Relaxed surfaces of Mg2CuZn3 (P4332)

Miller indices refer to the conventional cell with roughly a = 7.2 Å. A slab's termination, or an adsorbate's site, needn't be the most stable one. Unless it was free, the lattice is the bulk crystal's, which may come from another functional.

A (100) slab (8 Cu, 16 Mg and 24 Zn atoms), relaxed in r2SCAN:
48
Lattice="7.1722 0 0 0 7.1722 0 0 0 28.6964" pbc="T T F"
Mg 3.628 3.6 7.331
Zn 4.371 0.961 8.029
Zn 0.935 4.366 8.049
Zn 2.783 6.234 8.047
Cu 6.213 2.859 8.194
Mg 1.608 1.634 8.717
Mg 5.546 5.491 8.779
Zn 6.297 0.878 9.728
Cu 0.922 6.265 9.801
Zn 4.486 2.724 9.917
Zn 2.695 4.518 9.963
Mg 7.165 3.61 10.703
Mg 3.565 7.159 10.741
Zn 0.911 0.864 11.616
Zn 6.277 6.242 11.573
Zn 2.698 2.677 11.701
Cu 4.493 4.483 11.681
Mg 1.804 5.403 12.539
Mg 5.369 1.807 12.565
Cu 2.679 0.884 13.438
Zn 6.258 4.46 13.446
Zn 4.458 6.289 13.407
Zn 0.884 2.648 13.484
Mg 3.604 3.57 14.343
Mg 0.018 0.016 14.354
Zn 4.47 0.938 15.213
Cu 6.265 2.702 15.259
Zn 0.871 4.469 15.29
Zn 2.672 6.299 15.25
Mg 1.783 1.779 16.131
Mg 5.391 5.355 16.157
Zn 6.284 0.909 16.995
Cu 0.907 6.275 17.015
Zn 4.497 2.722 17.081
Zn 2.691 4.516 17.124
Mg 7.151 3.599 17.955
Mg 3.579 7.148 17.993
Zn 6.281 6.241 18.733
Zn 0.9 0.862 18.779
Cu 4.508 4.493 18.895
Zn 2.711 2.708 18.968
Mg 1.96 5.267 19.917
Mg 5.194 1.952 19.979
Cu 2.627 0.727 20.502
Zn 6.37 4.524 20.649
Zn 4.521 6.392 20.648
Zn 0.784 2.625 20.668
Mg 0.042 7.158 21.365

A (100) slab (8 Cu, 16 Mg and 24 Zn atoms), relaxed in r2SCAN with the first 18 atoms held:
48
Lattice="7.1722 0 0 0 7.1722 0 0 0 27.8175" pbc="T T F"
Zn 6.276 6.242 11.625
Zn 0.93 0.863 11.659
Zn 2.723 2.69 11.692
Cu 4.483 4.483 11.659
Mg 1.809 5.395 12.539
Mg 5.363 1.809 12.571
Zn 4.449 6.276 13.418
Cu 2.69 0.897 13.452
Zn 0.897 2.656 13.485
Zn 6.242 4.449 13.452
Mg 3.602 3.57 14.332
Mg 0.016 0.016 14.364
Zn 4.483 0.93 15.211
Cu 6.276 2.69 15.245
Zn 2.656 6.309 15.245
Zn 0.863 4.483 15.278
Mg 1.777 1.777 16.125
Mg 5.395 5.363 16.157
Mg 0.001 0.039 7.322
Mg 3.655 3.584 7.293
Zn 4.476 0.889 7.938
Zn 0.848 4.443 7.976
Zn 2.697 6.302 7.981
Cu 6.295 2.701 8.112
Mg 1.773 1.802 8.939
Mg 5.406 5.36 8.965
Zn 6.291 0.892 9.852
Zn 4.502 2.705 9.873
Zn 2.677 4.524 9.9
Cu 0.905 6.274 9.855
Mg 7.163 3.613 10.715
Mg 3.564 7.152 10.745
Zn 6.299 0.898 17.021
Cu 0.902 6.293 17.042
Zn 4.504 2.711 17.053
Zn 2.681 4.526 17.108
Mg 7.157 3.598 17.882
Mg 3.564 7.154 17.928
Cu 4.515 4.482 18.828
Zn 6.299 6.245 18.824
Zn 0.884 0.861 18.883
Zn 2.751 2.75 18.95
Mg 5.33 1.798 19.899
Mg 1.801 5.395 19.875
Cu 2.767 0.809 20.407
Zn 4.416 6.286 20.537
Zn 0.854 2.708 20.581
Zn 6.293 4.399 20.551

A (111) slab (12 Cu, 24 Mg and 36 Zn atoms), relaxed in r2SCAN with the first 24 atoms held:
72
Lattice="10.143 0 0 5.0715 8.7841 0 0 0 25.2564" pbc="T T F"
Cu 2.536 0 11.34
Zn 7.655 0 11.34
Zn 1.244 2.155 11.34
Cu 8.875 2.196 11.34
Zn 10.119 4.378 11.301
Cu 3.804 6.588 11.34
Zn 6.316 6.629 11.34
Zn 8.875 6.616 11.301
Zn 11.435 6.574 11.301
Zn 3.804 2.169 11.379
Zn 6.363 2.21 11.379
Zn 5.048 4.406 11.379
Mg 0 0 12.865
Mg 5.049 0.013 12.902
Mg 2.558 4.405 12.902
Mg 7.607 4.366 12.902
Cu 5.071 2.928 13.41
Zn 10.095 2.928 13.41
Zn 12.703 7.279 13.41
Zn 7.631 7.361 13.41
Mg 2.558 1.451 13.919
Mg 7.607 1.49 13.919
Mg 5.049 5.843 13.919
Mg 10.143 5.856 13.956
Zn 1.29 0.7 7.121
Zn 6.293 0.778 7.109
Zn 8.892 0.767 7.121
Zn 2.598 2.945 7.109
Zn 6.323 5.061 7.109
Zn 5.033 7.317 7.121
Zn 8.847 5.082 7.193
Zn 11.461 5.121 7.193
Zn 10.121 7.365 7.193
Cu 3.837 0.717 7.339
Cu 7.603 2.964 7.339
Cu 3.774 5.103 7.339
Mg 5.071 2.928 8.582
Mg 10.124 2.934 8.651
Mg 7.622 7.334 8.651
Mg 12.683 7.301 8.651
Cu 10.143 5.856 9.237
Zn 2.528 1.447 9.267
Zn 7.626 1.466 9.267
Zn 5.06 5.871 9.267
Mg 0 0 9.818
Mg 7.632 4.374 9.777
Mg 12.682 4.423 9.777
Mg 10.115 8.771 9.777
Zn 5.045 1.441 15.461
Zn 10.119 1.479 15.519
Zn 6.373 3.649 15.461
Zn 3.797 3.694 15.461
Cu 8.87 3.665 15.485
Zn 11.397 3.71 15.488
Zn 7.657 5.843 15.488
Cu 12.677 5.849 15.485
Zn 11.375 8.015 15.488
Zn 13.946 8.024 15.519
Zn 6.364 8.065 15.519
Cu 8.882 8.054 15.485
Mg 2.531 1.441 17.084
Mg 7.629 1.471 17.084
Mg 5.054 5.871 17.084
Mg 10.143 5.856 17.052
Cu 0 0 17.537
Zn 7.621 4.384 17.679
Zn 12.679 4.408 17.679
Zn 10.129 8.776 17.679
Mg 5.071 2.928 18.033
Mg 10.143 2.898 18.012
Mg 7.581 7.335 18.012
Mg 12.705 7.335 18.012

A (110) slab (12 Cu, 24 Mg and 36 Zn atoms), relaxed in r2SCAN:
72
Lattice="7.1722 0 0 0 10.143 0 0 0 29.5821" pbc="T T F"
Zn 4.625 0.012 7.345
Zn 4.689 5.059 7.419
Mg 0.096 5.103 8.33
Mg 0.095 10.128 8.32
Mg 5.29 2.509 8.393
Zn 2.687 3.751 8.406
Zn 2.67 6.341 8.433
Mg 5.348 7.605 8.361
Zn 2.644 8.865 8.39
Cu 2.714 1.24 8.542
Zn 0.838 2.487 9.54
Cu 0.884 7.597 9.6
Zn 4.428 0.026 9.848
Cu 4.371 5.063 9.857
Mg 1.715 0.003 10.902
Cu 6.274 1.274 10.947
Mg 3.577 2.54 10.949
Zn 6.245 3.772 10.89
Mg 1.763 5.089 10.94
Zn 6.273 6.338 10.861
Zn 6.312 8.884 10.887
Mg 3.55 7.576 10.961
Zn 0.866 2.515 12.228
Zn 0.919 7.583 12.189
Zn 4.554 0.022 12.337
Zn 4.488 5.094 12.287
Mg 7.169 0.026 13.51
Mg 5.405 2.516 13.507
Zn 2.645 3.824 13.523
Mg 0.019 5.069 13.534
Cu 2.68 6.34 13.495
Mg 5.364 7.608 13.533
Zn 2.71 8.851 13.517
Zn 2.68 1.272 13.551
Cu 0.878 2.539 14.77
Zn 4.466 5.119 14.817
Zn 0.879 7.559 14.765
Cu 4.464 10.14 14.812
Zn 6.266 1.264 16.031
Mg 1.778 5.071 16.049
Mg 3.605 7.61 16.048
Mg 1.819 0.02 16.075
Mg 3.583 2.51 16.072
Zn 6.296 3.828 16.065
Cu 6.266 6.339 16.087
Zn 6.231 8.855 16.059
Zn 0.968 2.514 17.245
Zn 0.902 7.585 17.295
Zn 4.452 0.02 17.355
Zn 4.505 5.095 17.393
Cu 2.688 1.262 18.635
Mg 7.136 5.103 18.621
Mg 5.349 7.59 18.642
Mg 7.163 10.138 18.633
Mg 5.301 2.533 18.68
Zn 2.725 3.794 18.695
Zn 2.687 6.34 18.721
Zn 2.659 8.907 18.692
Zn 0.842 2.51 19.734
Cu 0.785 7.616 19.725
Zn 4.424 0.048 20.042
Cu 4.47 5.081 19.982
Cu 6.3 1.296 21.041
Zn 6.256 6.337 21.149
Mg 1.704 0.026 21.189
Zn 6.23 3.813 21.192
Mg 1.762 5.074 21.221
Zn 6.273 8.928 21.176
Mg 3.681 2.551 21.263
Mg 3.682 7.576 21.252
Zn 1.039 2.524 22.237
Zn 1.103 7.62 22.163

A (311) slab (20 Cu, 40 Mg and 60 Zn atoms), relaxed in r2SCAN with the first 36 atoms held:
120
Lattice="10.143 0 0 5.0715 16.8202 0 0 0 25.1324" pbc="T T F"
Mg 5.071 6.13 10.65
Mg 10.12 6.123 10.689
Mg 7.607 14.499 10.669
Mg 12.701 14.533 10.689
Zn 5.048 10.711 11.444
Cu 2.536 2.294 11.485
Zn 7.655 2.294 11.485
Zn 10.119 10.697 11.526
Mg 2.536 6.908 12.301
Mg 7.63 6.874 12.281
Mg 5.049 15.284 12.281
Mg 10.143 15.277 12.32
Zn 11.387 4.169 12.546
Zn 6.363 12.622 12.526
Zn 13.947 12.658 12.546
Zn 12.703 16.784 12.546
Zn 2.56 0.036 12.587
Zn 3.804 4.162 12.587
Zn 6.363 4.198 12.607
Cu 8.875 4.205 12.566
Zn 5.024 8.41 12.566
Cu 10.143 8.41 12.566
Cu 8.875 12.615 12.566
Zn 11.387 12.651 12.587
Mg 10.143 1.543 12.812
Mg 12.679 9.912 12.832
Mg 5.049 1.536 12.851
Mg 7.63 9.946 12.851
Zn 10.119 6.124 13.607
Zn 7.655 14.527 13.647
Cu 12.679 14.527 13.647
Zn 5.048 6.109 13.688
Mg 2.558 2.287 14.444
Mg 10.12 10.697 14.444
Mg 7.607 2.321 14.463
Mg 5.071 10.69 14.483
Zn 5.067 3.053 7.37
Cu 12.657 11.442 7.535
Mg 5.095 7.59 8.031
Mg 10.08 7.611 8.009
Mg 7.627 15.99 7.976
Mg 12.689 16.075 8.032
Zn 10.134 0.849 8.212
Zn 6.338 5.045 8.172
Zn 8.923 5.013 8.215
Zn 11.382 4.971 8.194
Zn 7.599 9.217 8.183
Zn 12.69 9.184 8.173
Zn 11.389 13.409 8.15
Zn 13.928 13.383 8.225
Cu 5.08 0.864 8.282
Cu 3.867 4.96 8.334
Mg 10.116 10.774 8.342
Zn 6.407 13.38 8.274
Mg 2.552 2.301 8.409
Mg 7.615 2.313 8.396
Mg 5.044 10.725 8.405
Cu 8.797 13.41 8.392
Zn 10.142 15.341 9.138
Zn 2.576 6.896 9.212
Cu 7.6 6.899 9.272
Zn 5.036 15.306 9.278
Mg 10.144 3.04 10.113
Mg 7.606 11.488 10.081
Mg 5.043 3.053 10.179
Mg 12.7 11.44 10.166
Zn 1.243 0.409 10.414
Zn 3.805 0.407 10.375
Zn 6.363 0.402 10.363
Cu 8.882 0.401 10.4
Zn 2.542 4.55 10.364
Zn 7.621 4.616 10.4
Cu 3.786 8.782 10.412
Zn 6.31 8.781 10.367
Zn 8.866 8.764 10.411
Zn 11.439 8.774 10.437
Cu 5.061 12.992 10.386
Zn 10.13 13.007 10.396
Zn 10.124 3.81 14.74
Cu 3.804 8.016 14.747
Zn 11.438 8.03 14.704
Zn 8.863 8.061 14.731
Zn 7.62 12.187 14.731
Cu 8.879 16.44 14.746
Zn 11.386 16.39 14.715
Cu 5.064 3.833 14.756
Zn 6.324 8.043 14.771
Zn 12.684 12.276 14.76
Zn 6.358 16.446 14.773
Zn 13.944 16.4 14.754
Mg 7.612 5.326 14.929
Mg 2.561 5.362 15.026
Mg 5.042 13.769 14.952
Mg 10.142 13.777 15.019
Zn 5.069 1.515 15.858
Cu 7.605 9.913 15.894
Zn 12.716 9.92 15.915
Zn 10.102 1.493 15.992
Mg 5.052 6.096 16.701
Mg 10.168 6.069 16.75
Mg 7.606 14.522 16.719
Mg 12.688 14.509 16.734
Cu 8.826 3.462 16.805
Cu 3.855 11.859 16.803
Cu 5.077 15.964 16.85
Zn 1.288 3.437 16.935
Zn 6.356 3.418 16.913
Zn 3.737 3.454 16.87
Zn 2.549 7.543 16.919
Zn 8.936 11.813 16.904
Zn 11.398 11.849 16.946
Zn 10.138 15.969 16.921
Zn 7.608 7.693 17.022
Zn 6.327 11.776 16.951
Mg 2.537 0.78 17.115
Mg 7.625 0.813 17.145
Mg 5.053 9.234 17.102
Mg 10.131 9.217 17.127
Zn 7.632 5.375 17.751
Zn 5.06 13.77 17.758

A (211) slab (16 Cu, 32 Mg and 48 Zn atoms), relaxed in r2SCAN with the first 32 atoms held:
96
Lattice="10.143 0 0 0 12.4225 0 0 0 26.0452" pbc="T T F"
Mg 0 3.115 11.539
Zn 10.119 7.764 11.524
Zn 7.631 1.514 11.551
Zn 2.56 1.592 11.579
Mg 5.049 3.115 11.578
Zn 5.048 7.764 11.606
Mg 5.071 12.413 11.591
Mg 10.12 12.413 11.552
Zn 1.292 9.835 12.256
Cu 3.804 9.835 12.297
Zn 6.316 9.873 12.311
Zn 8.875 9.873 12.27
Mg 2.558 4.132 13.016
Mg 7.607 4.169 13.029
Cu 5.071 5.694 13.029
Zn 10.095 5.694 13.029
Mg 7.607 7.219 13.029
Mg 2.558 7.256 13.042
Zn 2.583 11.905 13.029
Cu 7.607 11.905 13.029
Zn 6.316 1.514 13.747
Zn 8.875 1.514 13.789
Zn 1.292 1.553 13.802
Cu 3.804 1.553 13.761
Zn 5.048 3.623 14.452
Zn 10.119 3.623 14.534
Mg 0 8.272 14.519
Mg 5.049 8.272 14.48
Zn 2.56 9.796 14.479
Zn 7.631 9.873 14.507
Mg 5.071 11.397 14.467
Mg 10.12 11.397 14.506
Zn 10.129 1.688 7.136
Mg 2.552 2.993 7.218
Mg 7.579 3.042 7.222
Mg 2.542 12.365 7.208
Mg 7.613 12.417 7.23
Cu 5.077 1.724 7.291
Zn 2.562 7.796 7.397
Zn 6.354 9.843 7.853
Zn 8.802 9.836 7.938
Zn 1.281 9.86 7.891
Cu 3.76 9.839 7.992
Zn 5.036 11.916 8.439
Zn 2.534 5.606 8.467
Zn 7.616 5.68 8.518
Mg 5.095 7.296 8.505
Mg 5.064 4.143 8.575
Mg 10.127 4.134 8.636
Mg 10.125 7.281 8.572
Zn 10.134 11.922 8.564
Zn 3.798 1.549 9.381
Zn 6.363 1.502 9.37
Cu 8.888 1.519 9.398
Zn 1.228 1.563 9.423
Cu 2.528 3.629 10.049
Zn 7.655 3.605 10.11
Mg 7.63 8.241 10.054
Zn 5.058 9.835 10.086
Cu 10.131 9.82 10.077
Mg 2.526 11.339 10.093
Mg 7.638 11.388 10.132
Mg 2.543 8.303 10.159
Zn 1.25 5.669 10.774
Zn 3.8 5.665 10.8
Zn 6.36 5.708 10.814
Cu 8.878 5.709 10.778
Zn 1.242 5.723 15.25
Zn 3.793 5.715 15.206
Zn 6.366 5.696 15.181
Cu 8.854 5.707 15.209
Zn 5.077 1.556 15.929
Mg 7.629 3.114 15.916
Cu 10.125 1.543 15.956
Mg 2.542 3.086 15.995
Cu 2.542 7.774 16.031
Zn 7.637 7.767 16.079
Mg 2.551 12.389 16.058
Mg 7.622 12.353 16.062
Cu 8.957 9.813 16.591
Zn 1.25 9.785 16.755
Zn 3.832 9.793 16.754
Zn 6.36 9.816 16.798
Mg 5.013 7.245 17.364
Mg 0.021 7.291 17.351
Zn 10.109 11.854 17.366
Mg 10.106 4.174 17.503
Zn 2.528 5.645 17.471
Zn 7.609 5.662 17.476
Zn 5.064 11.877 17.468
Mg 5.062 4.129 17.58
Cu 3.764 1.567 17.957
Zn 1.35 1.572 18.078
Zn 6.312 1.541 18.224
Zn 8.89 1.572 18.153
Cu 7.592 3.555 18.526

A (210) slab (16 Cu, 32 Mg and 48 Zn atoms), relaxed in r2SCAN:
96
Lattice="7.1722 0 0 0 16.0374 0 0 0 27.8915" pbc="T T F"
Zn 2.577 1.978 7.38
Mg 0.07 3.033 7.66
Cu 1.023 0.324 8.089
Zn 4.66 8.267 8.111
Cu 2.706 4.311 8.171
Mg 5.258 5.546 8.334
Mg 1.747 13.641 8.413
Zn 4.577 2.835 8.605
Zn 2.686 6.745 8.725
Zn 6.311 14.771 8.687
Zn 0.753 10.891 8.807
Mg 0.079 8.081 9.007
Mg 3.649 16.003 9.009
Zn 0.794 5.22 9.329
Zn 6.291 1.178 9.474
Zn 2.663 9.201 9.477
Zn 4.493 13.334 9.487
Mg 5.327 10.434 9.801
Mg 1.773 2.393 10.024
Zn 2.699 11.651 10.224
Cu 6.269 3.617 10.331
Zn 0.92 15.618 10.385
Cu 4.386 7.618 10.461
Mg 3.603 4.809 10.74
Mg 7.149 12.804 10.765
Zn 4.513 2.026 11.118
Zn 6.235 6.021 11.054
Cu 2.677 14.02 11.147
Cu 0.936 10.035 11.163
Mg 1.781 7.251 11.526
Mg 5.361 15.237 11.566
Zn 6.291 8.451 11.834
Zn 0.875 4.402 11.901
Zn 4.479 12.472 11.922
Zn 2.748 0.362 11.964
Mg 3.561 9.613 12.298
Mg 7.14 1.629 12.369
Zn 6.297 10.848 12.698
Zn 0.895 14.787 12.748
Zn 2.692 2.785 12.794
Zn 4.478 6.844 12.77
Mg 5.407 3.987 13.128
Mg 1.779 12.023 13.099
Cu 4.49 1.202 13.54
Zn 0.911 9.216 13.549
Zn 2.655 5.228 13.551
Cu 6.271 13.22 13.557
Mg 3.61 14.433 13.929
Mg 0.024 6.415 13.962
Cu 2.684 7.628 14.334
Zn 4.497 11.633 14.342
Zn 6.241 15.621 14.34
Cu 0.904 3.61 14.351
Mg 1.82 0.824 14.763
Mg 5.365 8.825 14.792
Zn 6.278 2.026 15.098
Zn 4.481 6.062 15.143
Zn 0.892 14.005 15.121
Zn 2.711 10.001 15.194
Mg 3.554 3.182 15.523
Mg 7.147 11.235 15.594
Zn 6.334 4.449 15.927
Zn 4.461 0.409 15.99
Zn 0.893 8.377 15.969
Zn 2.705 12.397 16.057
Mg 1.775 5.611 16.326
Mg 5.367 13.597 16.365
Cu 6.264 6.828 16.745
Cu 4.522 10.814 16.729
Zn 0.927 2.786 16.774
Zn 2.649 14.828 16.838
Mg 3.563 8.044 17.127
Mg 0.017 0.002 17.152
Cu 0.8 13.231 17.431
Zn 4.507 5.231 17.507
Cu 2.683 1.194 17.56
Zn 6.285 9.197 17.667
Mg 5.359 2.419 17.868
Mg 1.741 10.415 18.09
Zn 2.705 3.633 18.418
Zn 0.907 7.515 18.405
Zn 6.249 11.648 18.415
Zn 4.38 15.629 18.562
Mg 0.063 4.846 18.883
Mg 3.665 12.768 18.884
Zn 4.339 9.958 19.084
Zn 2.725 6.078 19.205
Zn 6.273 14.103 19.167
Zn 0.99 1.976 19.286
Mg 5.333 7.208 19.479
Mg 1.672 15.302 19.557
Cu 6.292 0.5 19.72
Cu 4.609 4.488 19.803
Zn 1.074 12.581 19.78
Mg 3.656 1.778 20.232
Zn 6.163 2.833 20.511

A (310) slab (20 Cu, 40 Mg and 60 Zn atoms), relaxed in r2SCAN:
120
Lattice="7.1722 0 0 0 22.6804 0 0 0 25.6602" pbc="T T F"
Zn 2.786 5.651 7.384
Cu 2.869 16.946 7.521
Mg 5.379 6.768 7.744
Zn 4.438 15.194 7.7
Mg 3.626 1.127 7.77
Cu 4.345 3.906 7.846
Zn 4.608 9.631 7.799
Mg 3.625 12.367 7.801
Mg 5.303 18.073 7.764
Zn 4.631 20.956 7.816
Zn 6.215 2.225 8.234
Zn 2.653 7.962 8.256
Zn 6.267 13.541 8.289
Zn 2.687 19.234 8.268
Mg 1.655 14.775 8.617
Mg 1.707 3.428 8.676
Mg 0.093 9.082 8.72
Zn 0.828 17.576 8.694
Zn 0.839 0.644 8.786
Cu 0.905 6.326 8.842
Zn 0.906 11.95 8.754
Mg 0.049 20.429 8.755
Zn 6.288 4.582 9.234
Cu 2.68 10.23 9.3
Cu 6.254 15.87 9.347
Zn 2.65 21.572 9.284
Zn 4.46 2.859 10.045
Mg 5.409 11.302 10.019
Mg 3.608 16.963 10.039
Mg 5.417 22.652 9.986
Mg 3.577 5.618 10.062
Zn 4.447 8.538 10.086
Zn 4.536 14.173 10.096
Cu 4.424 19.848 10.053
Zn 6.297 6.845 10.535
Zn 6.243 18.142 10.486
Zn 2.656 1.138 10.587
Zn 2.734 12.436 10.565
Zn 0.919 5.076 11.022
Zn 0.896 10.727 11.037
Zn 0.871 16.409 11.05
Cu 0.88 22.124 11.039
Mg 0.015 2.272 11.119
Mg 1.753 7.961 11.078
Mg 0.009 13.631 11.112
Mg 1.799 19.312 11.1
Zn 6.286 20.43 11.625
Cu 2.67 3.388 11.713
Cu 6.278 9.068 11.722
Zn 2.676 14.707 11.746
Mg 3.561 21.521 12.225
Zn 4.46 1.71 12.318
Mg 5.37 4.521 12.302
Zn 4.533 7.351 12.348
Mg 3.6 10.216 12.253
Cu 4.464 13.011 12.313
Mg 5.42 15.854 12.262
Zn 4.483 18.709 12.282
Zn 6.301 0.027 12.81
Zn 6.244 11.331 12.804
Zn 2.714 5.643 12.851
Zn 2.658 17.019 12.856
Zn 0.874 3.96 13.342
Cu 0.878 15.34 13.347
Zn 0.947 21 13.312
Mg 1.784 1.149 13.358
Mg 7.147 6.83 13.435
Zn 0.897 9.641 13.378
Mg 1.834 12.496 13.398
Mg 0.014 18.134 13.407
Cu 6.256 2.282 13.947
Zn 6.263 13.644 13.914
Cu 2.692 19.282 13.938
Zn 2.7 7.92 14.035
Mg 3.602 3.398 14.541
Mg 3.595 14.72 14.548
Zn 4.505 0.594 14.638
Cu 4.466 6.226 14.622
Mg 5.385 9.038 14.56
Zn 4.457 11.942 14.61
Zn 4.482 17.623 14.623
Mg 5.339 20.39 14.582
Zn 6.242 4.532 15.074
Zn 6.321 15.915 15.096
Zn 2.711 21.506 15.125
Zn 2.657 10.208 15.174
Mg 7.163 0.052 15.598
Zn 0.874 2.812 15.615
Cu 0.838 8.503 15.608
Mg 0.022 11.387 15.622
Zn 0.95 14.177 15.564
Mg 1.823 17.048 15.641
Zn 0.861 19.812 15.574
Mg 1.831 5.699 15.675
Cu 2.667 12.48 16.313
Zn 2.702 1.088 16.426
Zn 6.236 6.778 16.376
Cu 6.266 18.12 16.36
Cu 4.491 22.024 16.818
Zn 4.425 5.026 16.874
Mg 3.635 7.922 16.905
Zn 4.492 16.4 16.907
Mg 3.679 19.268 16.94
Mg 5.293 2.243 16.984
Zn 4.414 10.775 16.966
Mg 5.241 13.575 17.043
Zn 2.629 3.445 17.426
Zn 6.273 9.116 17.392
Zn 2.681 14.809 17.371
Zn 6.24 20.388 17.405
Cu 0.759 1.764 17.814
Zn 1.045 7.394 17.844
Mg 0.04 4.543 17.89
Mg 1.717 10.278 17.897
Mg 0.039 15.983 17.859
Zn 1.022 18.72 17.862
Mg 1.793 21.583 17.916
Zn 0.852 13.157 17.96
Cu 6.455 11.404 18.139
Zn 6.372 0.019 18.276

A (221) slab (20 Cu, 40 Mg and 60 Zn atoms), relaxed in r2SCAN with the first 42 atoms held:
120
Lattice="10.143 0 0 5.0715 15.2145 0 0 0 25.9801" pbc="T T F"
Zn 12.703 13.141 11.039
Zn 2.583 5.494 11.05
Cu 7.607 5.494 11.05
Zn 7.631 13.062 11.061
Mg 12.679 10.12 11.365
Mg 7.63 10.158 11.354
Zn 1.292 3.357 11.614
Cu 3.804 3.381 11.648
Zn 6.316 3.421 11.637
Zn 8.875 3.397 11.603
Mg 10.12 11.818 11.941
Mg 5.071 11.841 11.974
Zn 10.119 1.244 12.212
Zn 5.024 8.875 12.246
Cu 10.143 8.875 12.246
Zn 5.048 1.292 12.279
Mg 5.071 5.909 12.518
Mg 10.12 5.932 12.55
Cu 13.947 14.369 12.843
Zn 6.316 14.329 12.855
Zn 8.875 14.353 12.888
Zn 11.435 14.393 12.877
Mg 7.63 7.592 13.137
Mg 12.679 7.63 13.126
Zn 7.631 4.689 13.43
Cu 7.607 12.256 13.441
Zn 12.726 12.256 13.441
Zn 2.56 4.609 13.452
Mg 2.558 1.706 13.745
Mg 7.607 1.668 13.756
Cu 3.804 10.143 14.039
Zn 11.435 10.119 14.005
Zn 6.316 10.183 14.027
Zn 8.875 10.159 13.994
Mg 5.049 3.366 14.332
Mg 10.143 3.389 14.364
Cu 5.071 0.423 14.636
Zn 10.095 0.423 14.636
Zn 10.119 8.006 14.603
Zn 5.048 8.054 14.67
Mg 5.071 12.671 14.908
Mg 10.12 12.694 14.941
Mg 4.985 13.54 7.351
Mg 10.15 13.504 7.357
Zn 5.025 2.915 7.544
Zn 10.106 10.456 7.463
Zn 10.133 2.998 7.64
Cu 5.059 10.379 7.61
Mg 5.068 7.644 7.826
Mg 10.139 7.647 7.773
Zn 1.314 0.812 8.041
Zn 6.335 0.762 8.008
Zn 8.858 0.793 8.059
Cu 3.815 0.781 8.174
Mg 7.599 9.343 8.266
Mg 12.693 9.31 8.278
Zn 2.548 6.394 8.552
Zn 7.611 6.363 8.55
Zn 7.631 13.935 8.579
Cu 12.676 13.99 8.697
Mg 2.536 3.376 8.839
Mg 7.599 3.407 8.832
Zn 6.393 11.813 9.122
Zn 13.913 11.841 9.137
Cu 8.884 11.837 9.222
Zn 11.412 11.85 9.188
Mg 5.066 5.1 9.519
Mg 10.124 5.098 9.517
Zn 5.038 2.106 9.904
Cu 10.147 2.085 9.891
Zn 5.055 9.717 9.898
Zn 10.119 9.764 9.938
Mg 5.05 14.396 10.203
Mg 10.14 14.363 10.162
Cu 3.808 7.589 10.476
Zn 6.324 7.555 10.476
Zn 8.872 7.587 10.481
Zn 11.44 7.629 10.471
Mg 2.53 0.901 10.713
Mg 7.63 0.863 10.726
Cu 8.879 5.922 15.233
Zn 3.805 5.893 15.307
Zn 6.359 5.942 15.286
Zn 11.387 5.873 15.272
Mg 7.628 14.345 15.484
Mg 12.681 14.389 15.478
Cu 2.527 3.766 15.764
Zn 7.659 3.794 15.774
Zn 7.615 11.406 15.838
Zn 12.69 11.401 15.832
Mg 7.623 8.403 16.087
Mg 12.696 8.464 16.072
Zn 3.817 1.71 16.433
Zn 6.341 1.692 16.436
Zn 1.225 1.716 16.495
Cu 8.872 1.687 16.459
Mg 5.036 10.227 16.81
Mg 10.127 10.271 16.886
Zn 10.142 14.765 17.039
Zn 10.115 7.042 17.134
Cu 5.064 7.114 17.109
Zn 5.055 14.794 17.098
Mg 10.138 4.135 17.357
Mg 5.075 4.203 17.379
Cu 8.85 12.755 17.526
Zn 6.351 12.74 17.713
Zn 11.378 12.716 17.742
Zn 13.926 12.714 17.74
Mg 2.569 5.917 17.945
Mg 7.599 5.93 17.937
Cu 12.664 10.545 18.099
Zn 2.559 3.123 18.189
Zn 7.632 3.077 18.211
Mg 7.626 0.085 18.323
Mg 7.663 15.205 18.336
Zn 7.657 10.66 18.359
Cu 8.816 8.516 18.514
Zn 3.774 8.49 18.664
Zn 6.362 8.487 18.658
Zn 11.383 8.536 18.68
